Relaxed point defects in PbCa3S4 (I-43m)

Each is one defect in a periodic cell, named by the atoms that it adds and removes. Nearby atoms may have rearranged, and its site needn't be the most stable one. Unless it was free, the lattice is the bulk crystal's, which may come from another functional.

P in place of one S atom (Ca24PPb8S31, charge -1), relaxed in r2SCAN:
64
Lattice="0 0 -11.5562 0 11.5562 0 11.5562 0 0" pbc="T T T"
S 7.212 4.343 -10.165
S 4.339 7.216 -10.166
Pb 10.094 10.097 -10.236
Pb 1.433 1.438 -10.125
S 4.383 1.444 -10.12
Ca 7.212 1.446 -10.118
Ca 4.327 4.331 -10.137
Ca 10.108 4.346 -10.141
S 1.441 4.388 -10.12
Ca 1.442 7.216 -10.118
Ca 7.232 7.235 -10.134
S 10.117 7.156 -10.108
Ca 4.342 10.111 -10.142
S 7.152 10.122 -10.108
S 10.008 1.556 -10.006
S 1.551 10.012 -10.007
S 4.229 4.233 -7.33
S 7.317 7.32 -7.328
S 1.44 1.444 -7.176
Ca 4.327 1.427 -7.233
S 7.212 1.398 -7.221
Ca 10.107 1.422 -7.216
Ca 1.422 4.331 -7.233
Pb 7.239 4.328 -7.234
S 10.159 4.338 -7.225
S 1.395 7.215 -7.22
Pb 4.326 7.244 -7.236
Ca 10.125 7.249 -7.231
Ca 1.418 10.111 -7.217
Ca 7.244 10.127 -7.231
S 4.333 10.164 -7.226
S 10.11 10.114 -7.105
S 10.117 1.456 -4.406
S 10.162 7.209 -4.355
S 1.452 10.122 -4.407
S 7.206 10.166 -4.354
Ca 1.441 1.447 -4.348
S 4.339 1.398 -4.348
Ca 7.231 1.429 -4.328
S 1.395 4.344 -4.349
Pb 4.326 4.327 -4.319
Ca 10.124 4.333 -4.314
Ca 1.425 7.237 -4.327
Pb 7.242 7.247 -4.315
Ca 4.328 10.128 -4.315
Ca 10.118 10.122 -4.333
S 7.317 4.234 -4.242
S 4.231 7.32 -4.243
S 1.551 1.555 -1.551
Pb 10.095 1.327 -1.464
Ca 4.342 1.421 -1.453
Ca 1.418 4.346 -1.453
Pb 1.32 10.098 -1.464
P 10.075 10.08 -1.484
S 7.152 1.456 -1.442
S 4.334 4.338 -1.4
Ca 7.244 4.333 -1.436
S 10.11 4.457 -1.449
S 1.452 7.155 -1.442
Ca 4.328 7.249 -1.436
S 7.205 7.21 -1.397
Ca 10.118 7.23 -1.443
S 4.454 10.115 -1.449
Ca 7.226 10.121 -1.442

P in place of one S atom (Ca24PPb8S31, charge +1), relaxed in r2SCAN:
64
Lattice="0 0 -11.5562 0 11.5562 0 11.5562 0 0" pbc="T T T"
Ca 10.051 4.379 -10.16
Ca 4.381 10.047 -10.16
S 4.456 1.358 -10.14
Ca 7.255 1.434 -10.143
Ca 4.239 4.236 -10.136
S 7.153 4.324 -10.135
S 1.362 4.455 -10.14
S 4.326 7.15 -10.135
Ca 7.214 7.213 -10.133
S 10.103 7.205 -10.101
Ca 1.435 7.254 -10.143
S 7.207 10.102 -10.102
Pb 10.144 10.142 -10.134
Pb 1.512 1.512 -10.05
S 10.057 1.581 -9.998
S 1.582 10.056 -9.998
S 3.455 3.452 -7.325
S 7.314 7.312 -7.32
Ca 4.61 1.054 -7.225
S 7.333 1.384 -7.216
Ca 10.116 1.521 -7.219
P 1.878 1.877 -7.239
Pb 7.15 4.346 -7.199
S 9.875 4.408 -7.215
Ca 1.056 4.608 -7.225
Pb 4.348 7.152 -7.199
S 1.387 7.332 -7.216
Ca 10.091 7.34 -7.225
S 4.411 9.875 -7.216
Ca 1.522 10.116 -7.219
Ca 7.341 10.09 -7.226
S 10.215 10.214 -7.173
S 10.174 1.488 -4.415
S 10.16 7.262 -4.351
S 1.49 10.174 -4.416
S 4.422 1.34 -4.326
Ca 7.278 1.425 -4.298
Ca 1.515 1.514 -4.35
Pb 4.258 4.255 -4.315
S 1.342 4.423 -4.327
Ca 10.083 4.369 -4.278
Pb 7.238 7.238 -4.292
Ca 1.427 7.278 -4.298
Ca 4.372 10.082 -4.279
S 7.264 10.159 -4.35
Ca 10.162 10.16 -4.338
S 7.291 4.232 -4.238
S 4.233 7.29 -4.239
S 1.58 1.58 -1.601
Ca 4.38 1.402 -1.455
Pb 10.172 1.476 -1.455
Ca 1.403 4.379 -1.455
S 10.046 10.044 -1.542
Pb 1.477 10.17 -1.455
S 7.217 1.439 -1.44
S 4.31 4.309 -1.439
Ca 7.199 4.325 -1.427
S 10.074 4.415 -1.441
S 1.441 7.216 -1.441
Ca 4.327 7.198 -1.427
S 7.216 7.214 -1.391
Ca 10.112 7.243 -1.443
S 4.417 10.073 -1.44
Ca 7.245 10.111 -1.443

P in place of one S atom (Ca24PPb8S31, charge +3), loosely relaxed in r2SCAN:
64
Lattice="0 0 -11.5562 0 11.5562 0 11.5562 0 0" pbc="T T T"
S 7.187 10.136 -10.165
Pb 10.08 10.18 -10.245
S 4.373 1.43 -10.073
Ca 7.186 1.483 -10.096
S 10.001 1.561 -10.056
Ca 4.358 4.326 -10.068
S 7.243 4.358 -10.138
Ca 10.116 4.351 -10.051
S 4.378 7.227 -10.102
Ca 7.244 7.227 -10.105
S 10.156 7.198 -10.118
Pb 1.478 1.488 -10.042
S 1.447 4.352 -10.048
Ca 1.508 7.155 -10.028
S 1.551 9.975 -9.968
Ca 4.351 10.113 -10.035
S 10.071 10.165 -7.575
Ca 10.088 1.602 -7.291
S 4.231 4.247 -7.264
Ca 10.127 7.257 -7.325
S 7.335 7.368 -7.291
Ca 7.068 10.149 -7.326
Ca 4.294 1.447 -7.184
S 7.212 1.399 -7.194
Ca 1.434 4.337 -7.167
Pb 7.195 4.363 -7.218
S 10.159 4.433 -7.171
Pb 4.326 7.21 -7.213
Ca 1.401 10.094 -7.231
S 1.392 1.41 -7.096
S 1.379 7.235 -7.124
S 4.24 10.171 -7.149
Ca 9.686 10.517 -4.958
S 10.052 1.571 -4.419
S 4.243 1.38 -4.288
Ca 1.38 1.508 -4.286
Ca 7.115 1.532 -4.317
S 1.361 4.332 -4.268
Pb 4.316 4.306 -4.289
Ca 10.106 4.323 -4.327
Pb 7.122 7.263 -4.3
S 1.04 9.996 -4.26
Ca 4.31 10.139 -4.303
S 7.085 10.225 -4.329
S 7.317 4.325 -4.198
Ca 1.527 7.121 -4.245
S 4.29 7.348 -4.164
S 10.241 7.534 -4.217
P 10.952 9.219 -3.048
S 1.528 1.475 -1.486
Ca 7.082 10.143 -1.453
S 7.179 1.427 -1.436
Ca 4.333 1.469 -1.394
Pb 10.123 1.458 -1.428
S 10.144 4.206 -1.423
Ca 1.527 4.273 -1.367
Ca 7.221 4.33 -1.395
Ca 4.398 7.159 -1.354
S 7.366 7.302 -1.383
S 4.324 10.101 -1.39
S 4.382 4.316 -1.346
Ca 10.254 6.972 -1.313
S 1.565 7.071 -1.332
Pb 1.592 10.025 -1.156

P in place of one S atom (Ca24PPb8S31, charge +2, atomic moments summing to 0.6 μB), relaxed in r2SCAN:
64
Lattice="0 0 -11.5562 0 11.5562 0 11.5562 0 0" pbc="T T T"
S 4.442 1.372 -10.15
Ca 4.261 4.258 -10.192
Ca 10.052 4.388 -10.164
Ca 4.39 10.049 -10.165
Ca 7.26 1.437 -10.142
Pb 1.511 1.511 -10.126
S 7.157 4.32 -10.146
S 1.375 4.442 -10.149
S 4.322 7.154 -10.146
Ca 7.217 7.216 -10.14
S 10.111 7.208 -10.1
Ca 1.438 7.26 -10.142
S 7.211 10.111 -10.101
Pb 10.133 10.13 -10.135
S 10.099 1.583 -10.004
S 1.585 10.099 -10.003
S 3.409 3.407 -7.357
P 1.897 1.896 -7.272
S 7.314 7.313 -7.326
Ca 4.641 1.035 -7.217
S 7.331 1.386 -7.221
Ca 10.083 1.512 -7.211
Pb 7.157 4.366 -7.202
S 9.872 4.401 -7.216
Ca 1.036 4.639 -7.216
Pb 4.368 7.157 -7.202
S 1.39 7.329 -7.22
Ca 10.091 7.341 -7.223
S 4.403 9.871 -7.217
Ca 1.512 10.083 -7.21
Ca 7.341 10.089 -7.224
S 10.215 10.214 -7.17
S 10.187 1.489 -4.407
S 1.491 10.187 -4.406
S 4.381 1.341 -4.329
Ca 7.272 1.423 -4.301
Ca 1.496 1.496 -4.25
Pb 4.286 4.283 -4.293
S 1.343 4.381 -4.33
Ca 10.076 4.373 -4.276
Pb 7.243 7.243 -4.291
Ca 1.423 7.273 -4.3
S 10.161 7.26 -4.35
Ca 4.376 10.074 -4.277
S 7.262 10.161 -4.348
Ca 10.157 10.155 -4.337
S 7.284 4.228 -4.244
S 4.229 7.282 -4.244
Ca 4.407 1.386 -1.451
S 4.309 4.308 -1.484
S 10.044 10.042 -1.54
S 7.223 1.446 -1.442
Pb 10.115 1.468 -1.444
S 1.586 1.585 -1.441
Ca 7.209 4.342 -1.436
Ca 1.387 4.404 -1.45
S 10.074 4.413 -1.443
S 1.449 7.221 -1.442
Ca 4.345 7.208 -1.436
S 7.226 7.223 -1.396
Ca 10.111 7.242 -1.443
Pb 1.468 10.113 -1.443
S 4.414 10.073 -1.443
Ca 7.243 10.109 -1.443

P in place of one S atom (Ca24PPb8S31, atomic moments summing to 0.6 μB), relaxed in r2SCAN:
64
Lattice="0 0 -11.5562 0 11.5562 0 11.5562 0 0" pbc="T T T"
S 7.223 4.339 -10.171
S 4.34 7.221 -10.171
S 4.373 1.442 -10.134
Ca 7.21 1.45 -10.114
Ca 4.339 4.337 -10.132
S 1.445 4.372 -10.132
Ca 10.11 4.353 -10.112
Ca 1.451 7.209 -10.114
Ca 7.229 7.228 -10.133
S 10.123 7.174 -10.122
Ca 4.354 10.107 -10.111
S 7.176 10.123 -10.123
Pb 10.105 10.103 -10.096
Pb 1.466 1.465 -9.954
S 10.028 1.546 -10.033
S 1.548 10.027 -10.032
P 1.441 1.44 -7.256
S 4.252 4.25 -7.329
S 7.319 7.318 -7.331
Ca 4.364 1.431 -7.229
S 7.224 1.389 -7.225
Ca 10.085 1.447 -7.211
Pb 7.232 4.335 -7.235
Ca 1.432 4.362 -7.229
S 10.153 4.353 -7.225
S 1.391 7.222 -7.224
Pb 4.337 7.232 -7.235
Ca 10.122 7.223 -7.229
Ca 1.448 10.083 -7.211
Ca 7.224 10.121 -7.229
S 10.097 10.096 -7.172
S 4.354 10.152 -7.225
S 10.121 1.441 -4.38
S 1.442 10.12 -4.38
Ca 10.11 10.108 -4.353
Ca 1.444 1.443 -4.315
S 4.329 1.39 -4.332
Ca 7.226 1.429 -4.332
S 1.392 4.329 -4.331
Pb 4.328 4.325 -4.335
Ca 10.124 4.33 -4.342
Ca 1.43 7.225 -4.332
Pb 7.231 7.23 -4.329
S 10.164 7.216 -4.339
Ca 4.332 10.123 -4.341
S 7.218 10.163 -4.339
S 7.321 4.231 -4.238
S 4.233 7.319 -4.238
S 1.541 1.54 -1.469
Ca 10.113 7.208 -1.451
S 10.012 10.011 -1.547
Ca 7.209 10.111 -1.451
Ca 4.351 1.444 -1.444
S 7.174 1.441 -1.441
Pb 10.102 1.452 -1.443
Ca 1.445 4.349 -1.444
S 4.336 4.334 -1.398
Ca 7.224 4.332 -1.437
S 10.115 4.385 -1.445
S 1.444 7.172 -1.442
Ca 4.334 7.222 -1.437
S 7.221 7.219 -1.399
Pb 1.452 10.1 -1.442
S 4.386 10.114 -1.444
